Relaxed structures from a DFT study of O on P's site in free-standing monolayer phosphorene

They can include metastable forms and reference structures, such as a clean host or a free molecule. Learned potentials proposed many of the starting structures, and made any amorphous part.

A slab (OP143, charge +2, net moment 1 μB), relaxed in r2SCAN+rVV10:
144
Lattice="19.7268 0 0 0 27.5215 0 0 0 18" pbc="T T F"
P 1.651 25.597 7.625
P 4.981 25.599 7.647
P 3.323 27.05 7.591
P 1.597 2.749 7.74
P 18.158 2.79 7.657
P 1.649 16.455 7.718
P 4.94 16.457 7.718
P 8.233 16.46 7.722
P 11.522 16.46 7.725
P 14.805 16.458 7.727
P 18.089 16.457 7.724
P 0.007 17.927 7.707
P 3.295 17.922 7.703
P 6.585 17.92 7.708
P 9.878 17.926 7.712
P 13.165 17.931 7.714
P 16.448 17.93 7.713
P 4.946 21.043 7.681
P 8.243 21.042 7.689
P 1.645 21.056 7.684
P 11.54 21.068 7.707
P 14.823 21.083 7.715
P 18.089 21.067 7.699
P 0.005 22.536 7.703
P 3.301 22.51 7.675
P 6.596 22.503 7.678
P 9.881 22.519 7.701
P 13.178 22.549 7.725
P 16.465 22.558 7.727
P 8.246 25.656 7.727
P 6.588 27.104 7.727
P 0.115 27.177 7.728
P 4.928 2.716 7.806
P 0.029 4.301 7.849
P 1.645 11.857 7.781
P 4.933 11.855 7.79
P 8.221 11.853 7.792
P 11.507 11.855 7.79
P 14.795 11.86 7.796
P 18.085 11.861 7.792
P 0.003 13.33 7.755
P 3.292 13.323 7.758
P 6.578 13.318 7.764
P 9.863 13.322 7.764
P 13.15 13.328 7.76
P 16.44 13.329 7.756
P 11.519 25.652 7.758
P 14.835 25.707 7.79
P 18.151 25.775 7.835
P 9.878 27.13 7.792
P 16.469 27.206 7.837
P 8.226 2.718 7.883
P 3.274 4.164 7.87
P 6.579 4.184 7.885
P 4.919 7.249 7.895
P 8.214 7.243 7.92
P 11.501 7.241 7.945
P 1.645 7.259 7.887
P 18.061 7.257 7.949
P 3.287 8.727 7.858
P 6.569 8.705 7.874
P 9.858 8.708 7.881
P 13.136 8.72 7.867
P 16.432 8.737 7.861
P 19.719 8.718 7.852
P 13.149 27.135 7.877
P 11.536 2.724 8.011
P 9.88 4.176 7.979
P 14.796 7.263 7.965
P 14.708 2.632 8.127
P 13.166 4.216 8.085
P 16.484 3.773 8.693
O 0.307 0.419 9.235
P 3.256 0.304 9.688
P 1.422 1.577 9.684
P 1.667 24.821 9.741
P 4.947 24.798 9.749
P 6.516 0.347 9.847
P 17.714 2.294 9.798
P 0.006 14.183 9.834
P 3.291 14.184 9.836
P 6.581 14.187 9.839
P 9.87 14.185 9.841
P 13.157 14.183 9.839
P 16.445 14.184 9.834
P 4.935 15.648 9.818
P 8.226 15.649 9.821
P 1.649 15.652 9.819
P 11.514 15.652 9.824
P 14.801 15.652 9.826
P 18.089 15.652 9.823
P 0.011 18.766 9.791
P 3.295 18.766 9.787
P 6.586 18.765 9.792
P 9.882 18.768 9.797
P 13.171 18.769 9.8
P 16.454 18.766 9.799
P 1.654 20.236 9.777
P 4.942 20.228 9.778
P 8.233 20.226 9.785
P 11.526 20.236 9.796
P 14.814 20.239 9.8
P 18.096 20.236 9.788
P 0.034 23.348 9.796
P 3.301 23.343 9.761
P 6.584 23.329 9.77
P 9.87 23.319 9.8
P 13.18 23.351 9.825
P 16.485 23.366 9.825
P 8.229 24.788 9.804
P 11.509 24.789 9.831
P 9.801 0.348 9.919
P 16.466 0.449 9.944
P 4.854 1.805 9.855
P 8.158 1.814 9.94
P 0 9.61 9.92
P 3.283 9.602 9.931
P 6.569 9.6 9.942
P 9.86 9.606 9.945
P 13.148 9.617 9.93
P 16.438 9.625 9.927
P 1.644 11.075 9.888
P 4.928 11.067 9.898
P 8.213 11.066 9.901
P 11.501 11.078 9.899
P 14.791 11.087 9.905
P 18.088 11.084 9.901
P 14.831 24.824 9.853
P 18.136 24.836 9.874
P 13.041 0.241 10.03
P 3.267 4.947 9.985
P 6.556 4.967 9.995
P 19.716 5.007 10.005
P 4.906 6.425 9.994
P 1.656 6.454 9.989
P 8.188 6.452 10.026
P 11.46 1.789 10.065
P 9.845 4.997 10.073
P 11.468 6.499 10.072
P 14.739 6.623 10.105
P 18.142 6.577 10.082
P 14.665 1.704 10.172
P 13.151 5.066 10.168
P 16.418 5.275 10.409

A slab (OP143, charge +1), relaxed in r2SCAN+rVV10:
144
Lattice="19.7268 0 0 0 27.5215 0 0 0 18" pbc="T T F"
P 1.652 25.597 7.647
P 3.325 27.051 7.608
P 1.599 2.74 7.739
P 18.164 2.781 7.657
P 0.004 13.328 7.73
P 3.294 13.324 7.73
P 6.578 13.321 7.734
P 9.861 13.323 7.736
P 13.148 13.327 7.736
P 16.44 13.328 7.733
P 1.651 16.459 7.7
P 4.941 16.456 7.696
P 8.232 16.46 7.702
P 11.52 16.463 7.709
P 14.804 16.463 7.713
P 18.089 16.462 7.709
P 0.008 17.931 7.697
P 3.297 17.928 7.688
P 6.586 17.928 7.692
P 9.876 17.932 7.7
P 13.163 17.935 7.705
P 16.447 17.933 7.706
P 4.946 21.046 7.683
P 8.243 21.044 7.692
P 1.646 21.063 7.689
P 11.539 21.073 7.715
P 14.822 21.09 7.727
P 18.089 21.074 7.71
P 0.006 22.541 7.721
P 3.303 22.519 7.69
P 6.597 22.513 7.689
P 9.88 22.526 7.716
P 13.177 22.553 7.744
P 16.464 22.563 7.746
P 4.983 25.595 7.664
P 8.244 25.652 7.743
P 6.588 27.107 7.744
P 4.929 2.705 7.801
P 0.031 4.293 7.841
P 3.289 8.727 7.829
P 6.569 8.708 7.843
P 13.135 8.716 7.841
P 16.433 8.733 7.838
P 19.719 8.713 7.826
P 4.935 11.85 7.762
P 8.22 11.848 7.765
P 1.647 11.855 7.755
P 11.505 11.854 7.765
P 14.794 11.86 7.772
P 18.085 11.861 7.767
P 11.517 25.649 7.776
P 14.834 25.704 7.812
P 9.877 27.13 7.807
P 0.117 27.177 7.75
P 8.225 2.706 7.874
P 3.276 4.159 7.856
P 6.579 4.181 7.864
P 4.92 7.244 7.865
P 8.214 7.24 7.889
P 11.499 7.239 7.92
P 1.647 7.256 7.863
P 14.796 7.262 7.944
P 18.061 7.253 7.929
P 9.857 8.71 7.852
P 18.153 25.775 7.858
P 13.148 27.13 7.893
P 16.469 27.201 7.855
P 11.536 2.717 8.007
P 9.879 4.17 7.96
P 14.707 2.63 8.124
P 13.164 4.212 8.073
P 16.485 3.771 8.682
O 0.305 0.424 9.253
P 3.26 0.309 9.702
P 1.427 1.585 9.691
P 17.713 2.298 9.799
P 0.008 14.18 9.807
P 3.294 14.178 9.807
P 6.58 14.179 9.81
P 9.867 14.179 9.813
P 13.154 14.179 9.814
P 16.445 14.181 9.81
P 1.652 15.649 9.795
P 4.937 15.648 9.793
P 8.224 15.649 9.797
P 11.511 15.648 9.803
P 14.8 15.647 9.806
P 18.091 15.647 9.802
P 0.014 18.761 9.783
P 3.298 18.759 9.775
P 6.586 18.754 9.78
P 9.879 18.759 9.788
P 13.168 18.763 9.794
P 16.454 18.761 9.794
P 1.657 20.23 9.775
P 4.944 20.226 9.774
P 8.231 20.224 9.782
P 11.523 20.23 9.797
P 14.813 20.232 9.804
P 18.098 20.229 9.791
P 0.036 23.348 9.815
P 3.304 23.339 9.778
P 6.584 23.323 9.784
P 9.866 23.315 9.817
P 13.178 23.35 9.844
P 16.485 23.366 9.845
P 1.671 24.821 9.761
P 4.95 24.8 9.766
P 8.226 24.79 9.82
P 11.505 24.789 9.848
P 6.517 0.353 9.862
P 9.799 0.354 9.93
P 4.856 1.818 9.855
P 8.158 1.828 9.937
P 0.002 9.609 9.891
P 3.286 9.598 9.899
P 6.569 9.593 9.909
P 9.857 9.601 9.914
P 13.146 9.616 9.901
P 16.439 9.624 9.9
P 1.647 11.072 9.86
P 4.93 11.068 9.87
P 8.211 11.066 9.873
P 11.498 11.076 9.873
P 14.79 11.083 9.879
P 18.09 11.081 9.874
P 14.829 24.823 9.873
P 18.137 24.834 9.895
P 13.039 0.249 10.042
P 16.464 0.457 9.955
P 3.271 4.948 9.966
P 6.556 4.967 9.97
P 9.842 4.997 10.048
P 19.719 5.012 9.991
P 4.909 6.431 9.966
P 1.661 6.458 9.967
P 8.187 6.457 9.997
P 11.464 6.502 10.048
P 11.457 1.798 10.065
P 14.738 6.625 10.085
P 18.143 6.579 10.062
P 14.663 1.713 10.173
P 13.147 5.071 10.151
P 16.417 5.28 10.392

A slab (OP143, charge +1), relaxed in r2SCAN+rVV10:
144
Lattice="19.7268 0 0 0 27.5215 0 0 0 18" pbc="T T F"
P 1.518 2.812 7.735
P 0.197 27.046 7.682
P 1.704 25.451 7.813
P 3.315 26.95 7.885
P 4.849 2.662 8.007
P 19.656 4.301 7.995
P 5.015 25.565 8.018
P 8.173 2.652 8.132
P 18.078 2.761 8.085
P 6.522 4.122 8.104
P 3.224 4.151 8.079
P 16.376 4.173 8.122
P 1.627 7.311 8.136
P 4.893 7.27 8.147
P 1.663 21.041 8.093
P 4.976 21.034 8.114
P 18.086 21.048 8.107
P 8.268 21.068 8.137
P 11.551 21.098 8.146
P 14.829 21.105 8.14
P 0.009 22.503 8.089
P 3.325 22.491 8.084
P 6.611 22.521 8.117
P 9.899 22.557 8.137
P 13.19 22.578 8.139
P 16.484 22.564 8.109
P 8.264 25.661 8.109
P 11.56 25.703 8.144
P 14.875 25.746 8.127
P 18.188 25.79 8.146
P 6.591 27.105 8.058
P 9.889 27.152 8.15
P 16.532 27.239 8.119
P 11.479 2.662 8.186
P 14.769 2.677 8.18
P 9.825 4.125 8.16
P 13.115 4.142 8.171
P 8.186 7.251 8.167
P 11.477 7.258 8.174
P 14.767 7.28 8.164
P 18.058 7.302 8.151
P 6.548 8.726 8.173
P 9.83 8.724 8.179
P 13.114 8.739 8.175
P 3.278 8.769 8.154
P 16.407 8.759 8.172
P 19.702 8.771 8.158
P 1.637 11.878 8.181
P 4.929 11.875 8.185
P 8.212 11.867 8.188
P 11.496 11.864 8.192
P 14.783 11.868 8.191
P 18.072 11.874 8.186
P 3.285 13.344 8.181
P 6.574 13.342 8.185
P 9.856 13.336 8.19
P 13.139 13.335 8.19
P 16.426 13.34 8.186
P 19.718 13.344 8.181
P 1.654 16.462 8.161
P 4.95 16.465 8.166
P 8.239 16.472 8.175
P 11.521 16.474 8.179
P 14.8 16.467 8.173
P 18.086 16.463 8.166
P 0.008 17.928 8.152
P 3.302 17.93 8.153
P 6.594 17.938 8.164
P 9.881 17.945 8.169
P 13.165 17.945 8.166
P 16.444 17.934 8.161
P 13.198 27.191 8.174
P 1.09 1.127 9.182
P 3.033 0.271 9.976
P 1.662 24.84 9.987
P 4.716 1.817 10.068
P 19.723 4.974 10.141
P 3.3 23.374 10.149
P 4.953 24.83 10.13
P 6.441 0.37 10.153
P 16.601 0.51 10.213
P 8.118 1.853 10.226
P 18.15 2.163 10.238
P 3.212 4.925 10.189
P 6.514 4.917 10.206
P 16.412 4.983 10.225
P 1.622 6.45 10.21
P 4.872 6.384 10.219
P 8.158 6.396 10.245
P 14.766 6.447 10.249
P 18.068 6.437 10.228
P 0.015 18.783 10.228
P 3.304 18.78 10.231
P 6.602 18.783 10.245
P 9.894 18.795 10.25
P 13.179 18.802 10.244
P 16.454 18.786 10.241
P 1.661 20.249 10.196
P 4.952 20.248 10.215
P 8.245 20.259 10.233
P 11.536 20.271 10.237
P 14.825 20.272 10.23
P 18.099 20.252 10.208
P 0.044 23.37 10.159
P 6.602 23.364 10.2
P 9.903 23.392 10.222
P 13.216 23.423 10.221
P 16.516 23.439 10.185
P 8.239 24.847 10.204
P 11.547 24.872 10.228
P 14.866 24.9 10.206
P 18.181 24.891 10.207
P 9.819 0.398 10.257
P 13.186 0.419 10.29
O 19.702 1.421 10.318
P 11.49 1.876 10.289
P 14.853 1.91 10.29
P 9.819 4.942 10.251
P 13.123 4.968 10.259
P 11.462 6.423 10.261
P 3.274 9.572 10.252
P 6.553 9.555 10.264
P 9.84 9.551 10.269
P 13.131 9.558 10.268
P 16.422 9.569 10.267
P 19.712 9.574 10.256
P 1.632 11.043 10.266
P 4.921 11.038 10.27
P 8.199 11.024 10.272
P 11.484 11.025 10.277
P 14.773 11.033 10.277
P 18.066 11.042 10.272
P 0.001 14.179 10.266
P 3.291 14.18 10.266
P 6.58 14.18 10.27
P 9.866 14.177 10.274
P 13.151 14.174 10.275
P 16.438 14.177 10.271
P 1.646 15.65 10.255
P 11.511 15.648 10.27
P 14.794 15.647 10.266
P 18.083 15.648 10.259
P 4.937 15.65 10.259
P 8.225 15.65 10.267

A slab (OP143, charge +1), relaxed in r2SCAN+rVV10:
144
Lattice="19.7268 0 0 0 27.5215 0 0 0 18" pbc="T T F"
P 0 26.726 7.663
P 1.599 2.742 8.019
P 18.129 2.741 8.017
P 0.001 4.271 7.986
P 4.898 2.66 8.131
P 14.83 2.66 8.131
P 3.29 4.159 8.099
P 16.438 4.158 8.1
P 1.652 7.309 8.093
P 4.935 7.28 8.121
P 8.22 7.254 8.148
P 11.508 7.254 8.148
P 14.793 7.28 8.121
P 18.076 7.31 8.093
P 6.588 8.737 8.136
P 9.864 8.723 8.148
P 13.14 8.737 8.137
P 0.001 8.772 8.115
P 3.304 8.766 8.12
P 16.424 8.766 8.12
P 1.647 11.875 8.114
P 4.938 11.871 8.122
P 8.224 11.867 8.128
P 11.504 11.867 8.128
P 14.79 11.871 8.123
P 18.08 11.875 8.114
P 0.001 13.339 8.113
P 3.294 13.34 8.116
P 6.582 13.339 8.119
P 9.864 13.34 8.123
P 13.146 13.339 8.119
P 16.434 13.34 8.116
P 1.648 16.474 8.085
P 4.941 16.474 8.098
P 8.225 16.477 8.111
P 11.503 16.477 8.111
P 14.787 16.474 8.098
P 18.08 16.474 8.085
P 0.001 17.936 8.103
P 3.294 17.94 8.104
P 6.582 17.949 8.114
P 13.146 17.949 8.115
P 16.434 17.94 8.105
P 9.864 17.954 8.122
P 1.649 21.095 8.122
P 18.079 21.095 8.122
P 1.645 25.474 8.132
P 18.082 25.474 8.133
P 3.218 27.025 8.059
P 16.51 27.025 8.059
P 8.209 2.637 8.204
P 11.519 2.637 8.205
P 6.568 4.109 8.16
P 9.864 4.101 8.181
P 13.16 4.109 8.16
P 4.94 21.089 8.15
P 8.221 21.092 8.167
P 11.507 21.092 8.167
P 14.788 21.089 8.15
P 0.001 22.544 8.227
P 3.293 22.553 8.206
P 6.58 22.564 8.188
P 9.864 22.563 8.189
P 13.148 22.564 8.188
P 16.435 22.553 8.207
P 4.927 25.623 8.18
P 14.801 25.623 8.18
P 8.214 25.663 8.211
P 11.514 25.663 8.211
P 6.547 27.117 8.201
P 9.864 27.132 8.226
P 13.181 27.117 8.201
P 3.057 0.406 10.125
P 16.671 0.406 10.125
O 0.001 1.207 10.073
P 1.48 2.026 10.143
P 18.248 2.026 10.142
P 0 5.008 10.109
P 4.774 1.835 10.218
P 14.954 1.835 10.218
P 3.273 4.986 10.192
P 6.556 4.964 10.236
P 13.172 4.964 10.236
P 16.455 4.987 10.194
P 4.922 6.446 10.209
P 8.213 6.425 10.238
P 11.515 6.425 10.238
P 14.806 6.446 10.208
P 1.645 6.467 10.177
P 18.083 6.468 10.177
P 0.001 9.585 10.21
P 3.291 9.584 10.214
P 6.577 9.574 10.223
P 9.864 9.57 10.23
P 13.151 9.574 10.223
P 16.437 9.584 10.214
P 4.938 11.05 10.214
P 8.222 11.043 10.22
P 11.506 11.043 10.22
P 14.79 11.05 10.214
P 1.646 11.052 10.204
P 18.082 11.052 10.204
P 0.001 14.183 10.198
P 3.29 14.182 10.201
P 6.578 14.179 10.204
P 9.864 14.178 10.208
P 13.15 14.179 10.205
P 16.438 14.182 10.201
P 1.645 15.647 10.175
P 4.935 15.649 10.188
P 8.221 15.65 10.2
P 11.507 15.65 10.2
P 14.793 15.649 10.188
P 18.083 15.647 10.175
P 0.001 18.758 10.196
P 3.29 18.753 10.2
P 6.577 18.755 10.213
P 9.864 18.757 10.222
P 13.151 18.755 10.213
P 16.438 18.753 10.2
P 1.647 20.213 10.203
P 4.932 20.222 10.227
P 8.219 20.228 10.242
P 11.509 20.228 10.242
P 14.796 20.222 10.227
P 18.081 20.213 10.203
P 6.488 0.397 10.293
P 9.864 0.401 10.326
P 13.24 0.397 10.293
P 8.176 1.865 10.309
P 11.552 1.865 10.31
P 9.864 4.958 10.256
P 0.001 23.309 10.337
P 3.295 23.34 10.306
P 16.433 23.34 10.306
P 6.569 23.368 10.289
P 9.864 23.367 10.288
P 13.159 23.368 10.289
P 1.628 24.776 10.278
P 4.918 24.838 10.286
P 8.216 24.838 10.299
P 11.512 24.838 10.299
P 14.81 24.839 10.286
P 18.1 24.776 10.278

A slab (OP143, net moment 1 μB), relaxed in r2SCAN+rVV10:
144
Lattice="19.7268 0 0 0 27.5215 0 0 0 18" pbc="T T F"
P 3.347 26.994 7.748
P 1.684 25.527 7.803
P 5.009 25.55 7.838
P 1.579 2.672 7.858
P 4.892 2.693 7.899
P 8.185 2.706 7.927
P 6.535 4.172 7.939
P 1.658 21.048 7.94
P 4.966 21.024 7.937
P 8.266 21.033 7.946
P 0.017 22.527 7.948
P 3.323 22.495 7.921
P 6.615 22.493 7.922
P 9.901 22.519 7.944
P 8.27 25.625 7.91
P 11.558 25.656 7.949
P 0.155 27.115 7.869
P 6.606 27.071 7.875
P 9.896 27.111 7.931
P 11.474 2.715 7.972
P 14.748 2.711 8.003
P 3.223 4.127 7.965
P 9.827 4.18 7.961
P 13.112 4.189 7.984
P 16.384 4.185 7.958
P 19.682 4.166 7.953
P 1.625 7.284 7.986
P 4.897 7.275 7.982
P 8.189 7.283 7.983
P 11.477 7.292 7.981
P 14.768 7.294 7.988
P 18.06 7.286 7.986
P 6.541 8.745 7.991
P 3.266 8.756 7.988
P 9.83 8.758 7.986
P 13.121 8.765 7.982
P 16.419 8.758 7.99
P 19.708 8.751 7.993
P 1.637 11.873 7.993
P 4.925 11.875 7.993
P 8.21 11.874 7.991
P 11.499 11.873 7.991
P 14.789 11.871 7.993
P 18.077 11.872 7.994
P 3.282 13.343 7.99
P 6.569 13.345 7.989
P 9.856 13.343 7.99
P 13.146 13.341 7.991
P 16.434 13.341 7.991
P 19.721 13.342 7.991
P 1.653 16.461 7.976
P 4.945 16.46 7.976
P 8.237 16.461 7.979
P 11.525 16.463 7.982
P 14.808 16.463 7.983
P 18.092 16.463 7.981
P 0.01 17.931 7.971
P 3.3 17.929 7.966
P 6.592 17.928 7.969
P 9.883 17.932 7.973
P 13.168 17.935 7.975
P 16.45 17.934 7.976
P 11.557 21.067 7.962
P 14.837 21.088 7.974
P 18.096 21.065 7.958
P 13.192 22.551 7.966
P 16.477 22.561 7.973
P 14.877 25.737 8.003
P 18.156 25.764 8.03
P 13.182 27.153 7.984
P 16.512 27.233 8.045
P 18.032 2.712 8.126
O 0.362 0.339 9.37
P 3.283 0.283 9.83
P 1.44 1.541 9.813
P 1.693 24.821 9.939
P 6.539 0.368 9.97
P 9.831 0.404 10.023
P 4.861 1.808 9.954
P 8.168 1.854 10.004
P 6.538 4.96 10.041
P 19.714 4.977 10.043
P 3.306 18.768 10.048
P 1.664 20.24 10.035
P 4.956 20.233 10.037
P 8.246 20.234 10.044
P 18.103 20.242 10.047
P 3.327 23.343 9.996
P 6.612 23.336 10.002
P 0.047 23.362 10.028
P 9.901 23.354 10.028
P 4.973 24.805 9.957
P 8.249 24.813 10.004
P 11.537 24.835 10.037
P 13.113 0.432 10.076
P 16.448 0.534 10.144
P 11.458 1.889 10.06
P 14.732 1.921 10.112
P 3.242 4.944 10.065
P 9.826 4.985 10.058
P 13.114 5.008 10.074
P 16.393 5.003 10.051
P 1.627 6.447 10.072
P 4.887 6.418 10.063
P 8.174 6.444 10.065
P 18.062 6.444 10.069
P 11.462 6.467 10.069
P 14.758 6.483 10.077
P 3.273 9.577 10.079
P 6.555 9.574 10.08
P 9.843 9.577 10.077
P 13.132 9.578 10.075
P 16.425 9.577 10.08
P 19.713 9.576 10.082
P 1.63 11.047 10.082
P 4.917 11.048 10.081
P 8.199 11.045 10.079
P 11.489 11.048 10.079
P 14.78 11.046 10.081
P 18.07 11.047 10.083
P 0.003 14.175 10.077
P 3.29 14.176 10.076
P 6.579 14.177 10.076
P 9.867 14.174 10.076
P 13.155 14.171 10.077
P 16.442 14.172 10.077
P 1.647 15.646 10.069
P 4.935 15.647 10.069
P 8.225 15.646 10.071
P 11.513 15.643 10.073
P 14.799 15.642 10.073
P 18.086 15.643 10.072
P 0.018 18.772 10.053
P 6.601 18.763 10.053
P 9.894 18.769 10.057
P 13.179 18.776 10.059
P 16.459 18.773 10.06
P 11.536 20.243 10.052
P 14.822 20.247 10.059
P 13.2 23.386 10.051
P 16.495 23.404 10.059
P 14.843 24.866 10.073
P 18.158 24.864 10.083
P 17.938 2.152 10.252

A slab (OP143, net moment 1 μB), relaxed in r2SCAN+rVV10:
144
Lattice="19.7268 0 0 0 27.5215 0 0 0 18" pbc="T T F"
P 0 26.844 7.669
P 0.001 4.273 8.018
P 0.001 8.757 8.034
P 3.305 8.752 8.041
P 16.424 8.752 8.041
P 1.647 11.871 7.992
P 4.937 11.868 8.001
P 8.222 11.863 8.007
P 11.505 11.863 8.006
P 14.791 11.868 8
P 18.081 11.871 7.992
P 0.001 13.341 7.98
P 3.293 13.339 7.984
P 6.582 13.337 7.99
P 9.864 13.335 7.994
P 13.146 13.337 7.99
P 16.435 13.339 7.984
P 1.648 16.476 7.977
P 4.939 16.478 7.987
P 8.224 16.481 7.995
P 11.504 16.481 7.995
P 14.789 16.478 7.987
P 18.08 16.476 7.977
P 0.001 17.943 7.99
P 3.293 17.946 7.996
P 16.435 17.946 7.996
P 6.58 17.952 8.008
P 9.864 17.955 8.012
P 13.148 17.952 8.008
P 1.654 21.067 8.02
P 18.073 21.067 8.02
P 1.658 25.511 7.997
P 18.069 25.511 7.996
P 3.214 27.081 8.039
P 16.514 27.081 8.038
P 1.599 2.747 8.063
P 18.13 2.747 8.06
P 3.289 4.162 8.126
P 16.439 4.163 8.125
P 8.22 7.239 8.108
P 11.508 7.24 8.107
P 1.653 7.293 8.053
P 4.935 7.264 8.082
P 14.793 7.264 8.08
P 18.075 7.293 8.053
P 6.588 8.721 8.062
P 9.864 8.707 8.073
P 13.14 8.722 8.062
P 4.943 21.078 8.057
P 8.222 21.097 8.072
P 11.505 21.097 8.072
P 14.785 21.077 8.056
P 0 22.525 8.061
P 3.295 22.54 8.072
P 16.433 22.54 8.072
P 6.575 22.561 8.093
P 9.864 22.569 8.105
P 13.153 22.561 8.093
P 4.918 25.673 8.122
P 14.81 25.672 8.121
P 8.209 2.647 8.232
P 11.519 2.647 8.232
P 4.897 2.666 8.169
P 14.831 2.666 8.167
P 6.565 4.115 8.184
P 9.864 4.107 8.204
P 13.162 4.115 8.182
P 8.214 25.693 8.173
P 11.514 25.693 8.173
P 6.551 27.15 8.189
P 13.176 27.149 8.188
P 9.864 27.158 8.22
P 3.059 0.399 10.124
P 16.668 0.4 10.123
O 0 1.196 10.095
P 0 5.047 10.13
P 0.001 9.605 10.113
P 3.29 9.605 10.118
P 6.576 9.596 10.131
P 9.864 9.592 10.138
P 13.152 9.596 10.131
P 16.438 9.605 10.117
P 1.646 11.073 10.091
P 4.936 11.07 10.101
P 8.222 11.063 10.106
P 11.506 11.063 10.106
P 14.792 11.07 10.1
P 18.082 11.073 10.091
P 0.001 14.175 10.065
P 3.289 14.174 10.069
P 6.578 14.174 10.075
P 9.864 14.173 10.078
P 13.15 14.174 10.075
P 16.439 14.174 10.069
P 1.645 15.642 10.063
P 4.933 15.642 10.071
P 8.221 15.642 10.079
P 11.507 15.642 10.078
P 14.794 15.642 10.071
P 18.083 15.642 10.063
P 0 18.749 10.087
P 3.288 18.746 10.095
P 6.578 18.747 10.109
P 13.15 18.747 10.109
P 16.44 18.746 10.094
P 9.864 18.754 10.113
P 1.645 20.215 10.1
P 4.933 20.214 10.129
P 8.218 20.221 10.141
P 11.509 20.221 10.141
P 14.795 20.215 10.129
P 18.083 20.215 10.1
P 1.618 24.795 10.133
P 18.11 24.795 10.132
P 4.776 1.833 10.249
P 14.952 1.833 10.247
P 1.477 2.018 10.181
P 18.25 2.018 10.178
P 3.271 5.021 10.207
P 6.556 4.998 10.246
P 13.172 4.998 10.245
P 16.457 5.021 10.206
P 1.646 6.508 10.157
P 4.922 6.481 10.188
P 8.213 6.46 10.216
P 11.516 6.46 10.215
P 14.806 6.481 10.186
P 18.082 6.508 10.157
P 0 23.31 10.162
P 3.274 23.335 10.173
P 16.454 23.335 10.172
P 6.557 23.357 10.195
P 9.864 23.354 10.209
P 13.171 23.357 10.195
P 4.903 24.821 10.2
P 8.21 24.82 10.239
P 11.518 24.82 10.239
P 14.825 24.822 10.199
P 6.489 0.39 10.295
P 9.864 0.398 10.33
P 13.239 0.39 10.294
P 8.174 1.861 10.331
P 11.554 1.861 10.331
P 9.864 4.993 10.264

A slab (OP143, net moment 1 μB), relaxed in r2SCAN+rVV10:
144
Lattice="19.7268 0 0 0 27.5215 0 0 0 18" pbc="T T F"
P 1.68 2.83 7.642
P 3.504 26.967 7.7
P 4.937 2.79 7.836
P 5.103 25.492 7.846
P 1.745 25.676 7.827
P 8.224 2.749 7.931
P 6.597 4.239 7.943
P 19.681 4.195 7.92
P 3.305 4.28 7.912
P 6.662 27.045 7.877
P 0.51 0.009 7.971
P 11.497 2.73 8.014
P 9.87 4.213 7.998
P 13.139 4.198 8.029
P 16.403 4.173 7.998
P 3.288 22.517 8.043
P 8.302 25.595 8.009
P 9.914 27.08 8.02
P 14.759 2.704 8.052
P 18.057 2.692 8.11
P 1.64 7.322 8.071
P 4.925 7.329 8.074
P 8.215 7.334 8.078
P 11.501 7.33 8.086
P 14.791 7.315 8.098
P 18.078 7.305 8.087
P 3.281 8.795 8.115
P 6.567 8.797 8.123
P 9.859 8.803 8.121
P 13.151 8.792 8.127
P 16.44 8.777 8.135
P 19.716 8.779 8.124
P 3.286 17.926 8.146
P 4.928 21.037 8.091
P 8.239 21.004 8.11
P 11.521 21.027 8.133
P 14.798 21.042 8.132
P 1.628 21.066 8.091
P 18.079 21.061 8.129
P 6.6 22.475 8.066
P 9.873 22.486 8.101
P 13.153 22.508 8.136
P 16.433 22.526 8.149
P 19.71 22.545 8.09
P 11.541 25.61 8.098
P 13.16 27.089 8.11
P 1.639 11.884 8.177
P 4.928 11.887 8.176
P 8.216 11.888 8.178
P 11.506 11.887 8.181
P 14.796 11.882 8.184
P 18.081 11.882 8.182
P 3.282 13.353 8.184
P 6.571 13.356 8.185
P 9.861 13.355 8.188
P 13.153 13.352 8.191
P 16.439 13.351 8.19
P 19.723 13.351 8.187
P 11.51 16.448 8.176
P 1.641 16.459 8.167
P 4.928 16.456 8.166
P 8.218 16.454 8.173
P 14.8 16.456 8.179
P 18.084 16.458 8.174
P -0.001 17.929 8.153
P 6.573 17.923 8.153
P 9.867 17.917 8.162
P 13.153 17.92 8.163
P 16.442 17.927 8.164
P 14.802 25.638 8.186
P 16.38 27.148 8.218
P 18.066 25.749 8.37
O 19.097 26.911 9.016
P 1.477 1.457 9.415
P 3.342 0.337 9.738
P 6.54 0.422 9.944
P 4.891 1.887 9.885
P 8.175 1.892 10.005
P 0.029 4.919 10.039
P 4.977 24.854 9.995
P 1.659 24.951 9.986
P 9.828 0.438 10.083
P 11.459 1.917 10.109
P 3.279 4.94 10.054
P 6.57 4.969 10.069
P 9.851 4.987 10.108
P 13.135 4.994 10.131
P 16.424 4.954 10.101
P 1.643 6.416 10.126
P 4.918 6.423 10.132
P 8.203 6.449 10.14
P 18.101 6.385 10.141
P 6.582 23.353 10.13
P 3.281 23.451 10.085
P 8.228 24.82 10.122
P 13.11 0.46 10.171
P 14.722 1.96 10.173
P 18.053 2.052 10.224
P 14.795 6.446 10.166
P 11.492 6.461 10.154
P 3.283 9.564 10.225
P 6.57 9.569 10.231
P 9.858 9.572 10.231
P 13.148 9.567 10.234
P 16.439 9.56 10.239
P 19.724 9.559 10.231
P 0.011 18.788 10.228
P 3.282 18.789 10.219
P 6.565 18.777 10.229
P 9.864 18.756 10.244
P 13.156 18.76 10.244
P 16.449 18.774 10.244
P 8.223 20.231 10.215
P 11.509 20.227 10.231
P 14.797 20.232 10.228
P 1.646 20.266 10.192
P 4.926 20.256 10.197
P 18.09 20.25 10.223
P 9.855 23.338 10.181
P 13.133 23.327 10.229
P 0.063 23.419 10.153
P 11.499 24.806 10.195
P 16.421 0.561 10.266
P 1.639 11.032 10.256
P 4.924 11.038 10.255
P 8.213 11.042 10.258
P 11.505 11.04 10.26
P 14.796 11.033 10.263
P 18.083 11.032 10.261
P 0.001 14.178 10.275
P 3.284 14.179 10.272
P 6.57 14.178 10.274
P 9.86 14.175 10.278
P 13.153 14.173 10.28
P 16.442 14.176 10.279
P 8.216 15.648 10.27
P 11.508 15.643 10.273
P 14.797 15.645 10.275
P 18.085 15.648 10.27
P 1.642 15.651 10.264
P 4.927 15.651 10.264
P 16.402 23.279 10.265
P 14.786 24.787 10.272
P 18.031 24.753 10.358
